Relaxed point defects in ThPbBr6 (P-6)

Each is one defect in a periodic cell, named by the atoms that it adds and removes. Nearby atoms may have rearranged, and its site needn't be the most stable one. Unless it was free, the lattice is the bulk crystal's, which may come from another functional.

Se in place of one Br atom (Br35Pb6SeTh6, charge +1), relaxed in r2SCAN+rVV10:
48
Lattice="3.9705 -6.8771 9.0032 -7.941 0 9.0032 -3.9705 -6.8771 -9.0032" pbc="T T T"
Br -2.963 -9.635 -4.485
Br -6.722 -6.38 -4.471
Br -2.159 -4.83 -4.538
Br -1.35 -7.513 -2.319
Br -4.715 -4.265 -2.254
Br -5.886 -8.8 -2.214
Th -7.95 -9.114 0.038
Th -0.176 -9.021 -0.014
Br -6.717 -6.359 0.048
Br -2.197 -4.724 -0.001
Br -3.141 -9.362 0.053
Pb -0.075 -4.452 2.139
Br -0.906 -11.13 2.194
Br -1.911 -1.944 2.247
Pb -4.052 -11.484 2.331
Br -5.919 -8.868 2.288
Br -9.208 -7.525 2.311
Br -4.673 -4.166 2.253
Br -1.293 -7.529 2.365
Pb -7.685 -4.669 2.459
Th 0.008 -9.387 4.412
Br -6.209 -11.642 4.546
Br -3.058 -9.524 4.542
Th -7.928 -9.204 4.534
Br -2.163 -4.66 4.538
Br -6.961 -2.583 4.547
Th -3.958 -2.263 4.537
Br -6.62 -6.411 4.582
Br -1.046 -7.492 6.468
Br 2.051 -8.895 6.73
Pb -3.862 -11.383 6.752
Br -5.967 -8.867 6.786
Pb -7.935 -4.534 6.777
Br -4.733 -4.147 6.797
Br -5.244 -0.617 6.816
Br -8.704 -11.105 6.878
Pb -0.103 -4.411 6.932
Br -2.899 -9.354 8.89
Th 0.018 -9.106 8.957
Br 1.167 -6.38 9.004
Br -6.775 -6.343 9.004
Br -2.21 -4.748 9.004
Br -7.024 -2.541 9.022
Br -6.072 -11.209 9.353
Se -5.927 -9.065 11.083
Br -4.74 -4.168 11.212
Br -1.271 -7.551 11.289
Br -6.01 -7.157 12.692

Se in place of one Br atom (Br35Pb6SeTh6, charge +3), loosely relaxed in r2SCAN+rVV10:
48
Lattice="3.9705 -6.8771 9.0032 -7.941 0 9.0032 -3.9705 -6.8771 -9.0032" pbc="T T T"
Br -6.698 -6.339 -4.454
Br -2.227 -4.655 -4.548
Br -3.035 -9.39 -4.411
Br -5.937 -8.828 -2.223
Br -1.194 -7.475 -2.09
Br -4.841 -4.171 -2.08
Th -0.155 -9.375 -0.119
Br -3.108 -9.418 0.048
Br -6.748 -6.405 -0.039
Br -2.147 -4.726 0.06
Br -5.987 -8.87 2.229
Br -0.973 -7.625 2.231
Br -9.322 -7.53 2.215
Pb -7.821 -4.857 2.218
Pb -4.046 -11.442 2.29
Br -0.756 -11.111 2.254
Pb -0.116 -4.289 2.303
Br -4.7 -4.146 2.266
Br -1.862 -1.88 2.274
Br -7.119 -2.51 4.347
Br -6.247 -11.673 4.441
Br -3.104 -9.443 4.48
Th -7.999 -9.167 4.453
Br -6.774 -6.404 4.505
Br -2.156 -4.71 4.502
Th -3.934 -2.244 4.52
Th -0.189 -9.336 4.616
Pb -4.144 -11.533 6.645
Br -6.005 -8.947 6.631
Br -1.201 -7.485 6.642
Pb -8.119 -4.402 6.648
Br -8.812 -11.171 6.687
Br -4.829 -4.153 6.657
Br -5.327 -0.666 6.721
Br 1.99 -8.846 6.846
Pb -0.151 -4.416 6.936
Br 1.168 -6.339 9.023
Br -2.302 -4.769 8.988
Br -7.024 -2.642 8.966
Th -4.044 -2.285 9
Br -6.139 -11.496 9.075
Br -3.107 -9.316 9.113
Th 0.028 -9.095 9.069
Br -5.98 -7.099 9.401
Se -4.691 -8.17 11.195
Br -4.826 -4.178 11.244
Br -1.192 -7.503 11.311
Br -5.996 -7.11 13.033

Se in place of one Br atom (Br35Pb6SeTh6, charge +2, atomic moments summing to 0.7 μB), loosely relaxed in r2SCAN+rVV10:
48
Lattice="3.9705 -6.8771 9.0032 -7.941 0 9.0032 -3.9705 -6.8771 -9.0032" pbc="T T T"
Br -2.113 -4.553 -4.732
Br -2.98 -9.587 -4.48
Br -6.726 -6.375 -4.471
Br -1.379 -7.448 -2.343
Br -4.692 -4.285 -2.288
Br -5.893 -8.816 -2.218
Th -0.282 -9.023 -0.057
Th -7.952 -9.145 0.045
Br -6.647 -6.403 -0.007
Br -2.153 -4.727 -0.012
Br -3.193 -9.311 0.057
Br -0.946 -11.056 2.192
Pb -0.097 -4.41 2.181
Pb -4.11 -11.521 2.324
Br -5.94 -8.886 2.293
Br -9.211 -7.505 2.276
Pb -7.481 -4.747 2.319
Br -4.577 -4.216 2.264
Br -1.888 -1.931 2.265
Br -1.298 -7.504 2.393
Th -0.169 -9.323 4.489
Th -7.953 -9.193 4.524
Br -6.923 -2.62 4.528
Br -6.246 -11.67 4.552
Br -3.144 -9.493 4.564
Br -6.625 -6.417 4.569
Br -2.137 -4.667 4.563
Th -3.942 -2.271 4.559
Br -1.109 -7.476 6.547
Pb -3.917 -11.435 6.702
Br -6.019 -8.888 6.766
Br 2.035 -8.884 6.75
Pb -7.872 -4.472 6.761
Br -4.728 -4.188 6.804
Br -5.251 -0.637 6.828
Br -8.747 -11.111 6.884
Pb -0.1 -4.396 6.941
Br -2.872 -9.427 8.911
Th 0.053 -9.123 8.978
Br 1.164 -6.377 9.028
Br -2.221 -4.768 9.014
Br -7.023 -2.572 9.015
Br -6.707 -6.488 9.101
Br -6.062 -11.12 9.366
Se -5.829 -9.034 11.073
Br -4.763 -4.186 11.232
Br -1.266 -7.587 11.296
Br -5.944 -7.246 12.769
